Relaxed structures from a DFT study of the etch step (*N)SiF3 + H2(g) → *NH + SiHF3(g) (H2 breaking the last Si-N back bond; once the site has reacted with 2 HF; the site also has a dative bond) on β-Si3N4(0001) with 6.0 NH2 and 6.0 NH per nm²

They can include metastable forms, forms that only their symmetry keeps from distorting, and reference structures, such as a clean host or a free molecule. Many lattices were held, and may come from another functional. Learned potentials proposed many of the starting structures, and made any amorphous part.

A slab (46 H, 68 N and 44 Si atoms), relaxed in r2SCAN+rVV10 with the first 60 atoms held:
158
Lattice="13.1581 0 0 -6.5791 11.3953 0 0 0 25" pbc="T T F"
H 10.91 0.98 6
H 6.86 1.36 6
H 1.97 1.46 6
H 4.33 4.77 6
H 0.28 5.16 6
H 8.55 5.26 6
H -2.25 8.57 6
H 6.86 8.96 6
H 1.97 9.06 6
H 4.55 1.87 6.36
H -0.66 2.73 6.36
H 9.27 3 6.36
H -2.03 5.66 6.36
H 5.92 6.52 6.36
H 2.69 6.8 6.36
H 4.55 9.46 6.36
H -0.66 10.32 6.36
H -3.89 10.6 6.36
N 8.77 0 7.2
Si 10.49 0.21 7.2
Si 7.73 1.38 7.2
Si 1.52 2.21 7.2
N -0.2 2.39 7.2
N 4.61 2.43 7.2
N 8.75 2.78 7.2
N 2.19 3.8 7.2
Si 3.91 4.01 7.2
Si 1.15 5.18 7.2
Si 8.1 6.01 7.2
N -1.97 6.22 7.2
N 6.38 6.19 7.2
N 2.17 6.58 7.2
N 8.768 7.6 7.2
Si -2.67 7.81 7.2
Si 7.73 8.98 7.2
Si 1.52 9.8 7.2
N -0.2 9.99 7.2
N 4.61 10.02 7.2
N -4.41 10.38 7.2
N 4.39 0 8.65
N 10.98 1.02 8.65
N 1.97 1.37 8.65
N 6.78 1.41 8.65
Si 5.06 1.59 8.65
Si -1.15 2.42 8.65
Si 9.25 3.59 8.65
N -2.19 3.8 8.65
N 4.41 4.82 8.65
N 0.2 5.2 8.65
N 8.55 5.17 8.65
Si -1.52 5.39 8.65
Si 5.43 6.22 8.65
Si 2.67 7.38 8.65
N 4.39 7.6 8.65
N -2.17 8.62 8.65
N 1.97 8.97 8.65
N 6.78 9 8.65
Si 5.06 9.19 8.65
Si -1.15 10.02 8.65
Si -3.91 11.18 8.65
N 8.771 0.009 10.128
Si 10.49 0.203 10.105
Si 7.738 1.399 10.102
Si 1.506 2.212 10.088
N -0.221 2.398 10.096
N 4.635 2.421 10.096
N 8.763 2.799 10.1
Si 3.916 3.998 10.107
Si 1.158 5.185 10.113
Si 8.086 6 10.105
N -1.946 6.213 10.102
N 6.358 6.181 10.1
N 2.176 6.593 10.099
N 8.773 7.588 10.132
Si -2.663 7.795 10.103
Si 7.739 8.977 10.102
Si 1.509 9.815 10.098
N -0.214 9.984 10.095
N 4.619 10.015 10.096
N -4.384 10.364 10.09
N 2.196 3.801 10.153
N 2.05 1.339 11.433
Si 5.074 1.574 11.548
Si 2.672 7.423 11.545
N 1.964 8.991 11.549
Si -3.883 11.17 11.545
N 10.976 1.002 11.564
N 6.794 1.419 11.556
Si -1.165 2.395 11.564
Si 9.256 3.603 11.564
N 4.392 4.807 11.573
N 0.232 5.196 11.587
N 8.543 5.178 11.56
Si -1.494 5.385 11.567
Si 5.415 6.211 11.561
N 4.39 7.605 11.647
N -2.171 8.601 11.556
N 6.8 9.028 11.56
Si 5.08 9.196 11.561
Si -1.147 9.99 11.56
N -2.177 3.797 11.661
N -2.167 11.376 11.666
H 2.285 1.964 12.199
N 4.534 2.448 12.922
N 8.748 2.729 12.941
N 6.432 6.226 12.931
N -2.026 6.259 12.936
N 2.159 6.592 12.942
N -0.152 9.981 12.947
N 4.562 10.063 12.943
Si 10.456 0.235 13.032
H 0.224 1.291 12.964
Si 7.719 1.365 13.016
N -0.186 2.225 12.974
H 0.625 2.836 12.951
Si 8.125 6.027 13.014
Si -2.683 7.836 13.022
Si 7.723 8.99 13.031
Si 1.542 9.798 13.024
N -4.43 10.377 12.963
Si 3.931 4.043 13.054
Si 1.142 5.242 13.078
N -4.387 7.622 13.18
N 2.176 11.391 13.18
N 2.216 3.897 13.314
H 9.507 2.653 13.622
H -2.446 5.63 13.622
H 2.904 6.582 13.637
H 6.085 6.894 13.622
H 4.173 9.423 13.635
H -0.508 10.643 13.636
H 4.301 1.817 13.681
H -3.706 10.362 13.681
H 2.034 3.399 14.181
N 10.856 1.16 14.427
N 6.716 1.313 14.43
N 8.687 5.195 14.422
N -2.24 8.726 14.436
N 6.716 8.893 14.434
N 2.11 8.993 14.446
H 11.761 1.615 14.477
H 8.395 4.233 14.539
N 4.453 4.871 14.462
N 0.236 5.278 14.537
H -0.513 5.961 14.524
H 6.149 2.132 14.614
H 5.422 5.091 14.629
H 1.759 8.066 14.644
H -1.255 8.895 14.59
H 6.078 9.663 14.586
H -0.17 4.388 14.809
H 10.514 0.824 15.315
H 7.226 1.049 15.264
H 3.887 4.852 15.296
H 8.611 5.717 15.285
H -2.693 8.404 15.282
H 7.227 8.679 15.281
H 2.09 9.573 15.275

A slab (46 H, 68 N and 44 Si atoms), relaxed in r2SCAN+rVV10 with the first 60 atoms held:
158
Lattice="13.1581 0 0 -6.5791 11.3953 0 0 0 25" pbc="T T F"
H 10.91 0.98 6
H 6.86 1.36 6
H 1.97 1.46 6
H 4.33 4.77 6
H 0.28 5.16 6
H 8.55 5.26 6
H -2.25 8.57 6
H 6.86 8.96 6
H 1.97 9.06 6
H 4.55 1.87 6.36
H -0.66 2.73 6.36
H 9.27 3 6.36
H -2.03 5.66 6.36
H 5.92 6.52 6.36
H 2.69 6.8 6.36
H 4.55 9.46 6.36
H -0.66 10.32 6.36
H -3.89 10.6 6.36
N 8.77 0 7.2
Si 10.49 0.21 7.2
Si 7.73 1.38 7.2
Si 1.52 2.21 7.2
N -0.2 2.39 7.2
N 4.61 2.43 7.2
N 8.75 2.78 7.2
N 2.19 3.8 7.2
Si 3.91 4.01 7.2
Si 1.15 5.18 7.2
Si 8.1 6.01 7.2
N -1.97 6.22 7.2
N 6.38 6.19 7.2
N 2.17 6.58 7.2
N 8.768 7.6 7.2
Si -2.67 7.81 7.2
Si 7.73 8.98 7.2
Si 1.52 9.8 7.2
N -0.2 9.99 7.2
N 4.61 10.02 7.2
N -4.41 10.38 7.2
N 4.39 0 8.65
N 10.98 1.02 8.65
N 1.97 1.37 8.65
N 6.78 1.41 8.65
Si 5.06 1.59 8.65
Si -1.15 2.42 8.65
Si 9.25 3.59 8.65
N -2.19 3.8 8.65
N 4.41 4.82 8.65
N 0.2 5.2 8.65
N 8.55 5.17 8.65
Si -1.52 5.39 8.65
Si 5.43 6.22 8.65
Si 2.67 7.38 8.65
N 4.39 7.6 8.65
N -2.17 8.62 8.65
N 1.97 8.97 8.65
N 6.78 9 8.65
Si 5.06 9.19 8.65
Si -1.15 10.02 8.65
Si -3.91 11.18 8.65
N 8.769 0.005 10.129
Si 10.489 0.202 10.103
Si 7.739 1.397 10.101
Si 1.501 2.214 10.09
N -0.223 2.39 10.103
N 4.63 2.419 10.096
N 8.761 2.799 10.099
Si 3.92 4.001 10.111
Si 1.159 5.187 10.113
Si 8.088 6.003 10.103
N -1.953 6.213 10.098
N 6.364 6.19 10.094
N 2.182 6.59 10.098
N -4.383 7.59 10.133
Si -2.663 7.796 10.103
Si 7.738 8.977 10.102
Si 1.509 9.81 10.099
N -0.214 9.985 10.095
N 4.619 10.015 10.095
N -4.389 10.366 10.09
N 2.198 3.801 10.154
N 2.032 1.339 11.448
Si 5.077 1.574 11.545
Si -3.886 11.167 11.544
N 10.976 1.004 11.557
N 6.795 1.424 11.557
Si -1.167 2.403 11.575
Si 9.253 3.605 11.563
N 4.424 4.803 11.572
N 0.225 5.218 11.578
N 8.541 5.18 11.559
Si -1.499 5.388 11.563
Si 5.424 6.217 11.555
Si 2.676 7.412 11.55
N 4.393 7.606 11.643
N -2.167 8.601 11.556
N 1.96 8.981 11.551
N 6.802 9.029 11.561
Si 5.082 9.196 11.559
Si -1.147 9.992 11.558
N -2.184 3.801 11.663
N -2.17 11.377 11.66
H 2.449 1.977 12.118
N 4.504 2.436 12.913
N 8.75 2.73 12.942
N 6.44 6.249 12.924
N -2.029 6.256 12.937
N 2.181 6.557 12.943
N -0.151 9.99 12.944
N 4.565 10.061 12.939
Si 10.465 0.234 13.027
Si 7.724 1.365 13.014
H 0.542 1.685 13.021
N -0.247 2.314 13
Si 8.128 6.032 13.012
Si -2.678 7.836 13.023
Si 7.727 8.991 13.031
Si 1.543 9.801 13.019
N -4.418 10.371 12.964
Si 3.956 4.054 13.063
Si 1.141 5.207 13.055
N -4.381 7.624 13.184
N 2.179 11.392 13.173
N 2.266 3.949 13.355
H 9.51 2.661 13.623
H 1.895 3.04 13.582
H -2.474 5.622 13.604
H 2.938 6.529 13.625
H 6.096 6.923 13.608
H 4.171 9.424 13.632
H -0.509 10.651 13.633
H 4.319 1.813 13.691
H -0.231 3.088 13.654
H -3.685 10.345 13.672
N 6.715 1.324 14.427
N 0.106 5.109 14.429
N 8.684 5.197 14.42
N -2.229 8.726 14.436
N 6.719 8.898 14.433
N 2.109 8.985 14.435
N 10.825 1.117 14.465
H 8.399 4.233 14.536
N 4.523 4.893 14.452
H -0.645 5.779 14.516
H 11.77 1.442 14.609
H 6.169 2.156 14.612
H 5.499 5.117 14.57
H 1.779 8.044 14.596
H -1.243 8.887 14.588
H 6.078 9.667 14.579
H 10.397 0.755 15.306
H 7.222 1.053 15.26
H 4.043 4.699 15.318
H 0.583 4.949 15.305
H 8.614 5.719 15.283
H -2.685 8.407 15.281
H 7.229 8.691 15.283
H 2.068 9.542 15.279

A slab (46 H, 68 N and 44 Si atoms), relaxed in r2SCAN+rVV10 with the first 60 atoms held:
158
Lattice="13.1581 0 0 -6.5791 11.3953 0 0 0 25" pbc="T T F"
H 10.91 0.98 6
H 6.86 1.36 6
H 1.97 1.46 6
H 4.33 4.77 6
H 0.28 5.16 6
H 8.55 5.26 6
H -2.25 8.57 6
H 6.86 8.96 6
H 1.97 9.06 6
H 4.55 1.87 6.36
H -0.66 2.73 6.36
H 9.27 3 6.36
H -2.03 5.66 6.36
H 5.92 6.52 6.36
H 2.69 6.8 6.36
H 4.55 9.46 6.36
H -0.66 10.32 6.36
H -3.89 10.6 6.36
N 8.77 0 7.2
Si 10.49 0.21 7.2
Si 7.73 1.38 7.2
Si 1.52 2.21 7.2
N -0.2 2.39 7.2
N 4.61 2.43 7.2
N 8.75 2.78 7.2
N 2.19 3.8 7.2
Si 3.91 4.01 7.2
Si 1.15 5.18 7.2
Si 8.1 6.01 7.2
N -1.97 6.22 7.2
N 6.38 6.19 7.2
N 2.17 6.58 7.2
N 8.768 7.6 7.2
Si -2.67 7.81 7.2
Si 7.73 8.98 7.2
Si 1.52 9.8 7.2
N -0.2 9.99 7.2
N 4.61 10.02 7.2
N -4.41 10.38 7.2
N 4.39 0 8.65
N 10.98 1.02 8.65
N 1.97 1.37 8.65
N 6.78 1.41 8.65
Si 5.06 1.59 8.65
Si -1.15 2.42 8.65
Si 9.25 3.59 8.65
N -2.19 3.8 8.65
N 4.41 4.82 8.65
N 0.2 5.2 8.65
N 8.55 5.17 8.65
Si -1.52 5.39 8.65
Si 5.43 6.22 8.65
Si 2.67 7.38 8.65
N 4.39 7.6 8.65
N -2.17 8.62 8.65
N 1.97 8.97 8.65
N 6.78 9 8.65
Si 5.06 9.19 8.65
Si -1.15 10.02 8.65
Si -3.91 11.18 8.65
N 8.769 0.005 10.129
Si 10.49 0.203 10.103
Si 7.739 1.397 10.101
Si 1.501 2.214 10.09
N -0.224 2.391 10.103
N 4.63 2.419 10.096
N 8.761 2.799 10.099
Si 3.92 4.001 10.111
Si 1.159 5.187 10.113
Si 8.088 6.002 10.103
N -1.953 6.213 10.098
N 6.364 6.19 10.094
N 2.182 6.59 10.098
N -4.383 7.59 10.133
Si -2.663 7.796 10.102
Si 7.738 8.976 10.102
Si 1.51 9.81 10.1
N -0.214 9.985 10.095
N 4.619 10.014 10.095
N -4.388 10.364 10.09
N 2.198 3.801 10.154
N 2.029 1.336 11.446
Si 5.076 1.574 11.546
Si -3.886 11.166 11.544
N 10.977 1.004 11.558
N 6.794 1.425 11.557
Si -1.166 2.404 11.575
Si 9.254 3.605 11.563
N 4.425 4.803 11.571
N 0.224 5.219 11.578
N 8.541 5.18 11.559
Si -1.499 5.388 11.563
Si 5.424 6.217 11.555
Si 2.675 7.411 11.551
N 4.393 7.605 11.644
N -2.167 8.601 11.556
N 1.96 8.98 11.551
N 6.802 9.03 11.561
Si 5.081 9.196 11.559
Si -1.147 9.992 11.559
N -2.183 3.802 11.663
N -2.17 11.378 11.661
H 2.43 1.974 12.125
N 4.504 2.438 12.914
N 8.752 2.729 12.942
N 6.439 6.248 12.924
N -2.029 6.256 12.937
N 2.179 6.557 12.944
N -0.151 9.991 12.944
N 4.566 10.062 12.94
Si 10.464 0.234 13.027
Si 7.724 1.365 13.014
N -0.248 2.321 13.001
Si 8.128 6.032 13.012
Si -2.678 7.836 13.023
Si 7.726 8.991 13.031
Si 1.544 9.8 13.019
N -4.417 10.371 12.965
H 0.51 1.658 13.06
Si 3.953 4.054 13.061
Si 1.139 5.206 13.055
N -4.382 7.624 13.183
N 2.178 11.392 13.172
N 2.263 3.946 13.352
H 9.512 2.658 13.623
H 1.884 3.034 13.55
H -2.476 5.624 13.604
H 2.937 6.524 13.626
H 6.097 6.924 13.609
H 4.172 9.425 13.633
H -0.506 10.656 13.631
H 4.307 1.813 13.688
H -0.244 3.086 13.666
H -3.682 10.341 13.67
N 6.713 1.322 14.425
N 4.512 4.901 14.449
N 0.104 5.104 14.429
N 8.685 5.196 14.419
N -2.23 8.728 14.434
N 6.717 8.897 14.432
N 2.11 8.984 14.435
N 10.823 1.115 14.467
H 8.405 4.231 14.532
H -0.649 5.772 14.52
H 11.765 1.446 14.612
H 6.16 2.151 14.605
H 5.489 5.121 14.571
H 1.786 8.039 14.589
H -1.244 8.895 14.583
H 6.073 9.665 14.575
H 10.402 0.743 15.308
H 7.219 1.057 15.261
H 4.038 4.685 15.314
H 0.582 4.942 15.305
H 8.61 5.715 15.283
H -2.683 8.41 15.281
H 7.225 8.693 15.283
H 2.06 9.535 15.281
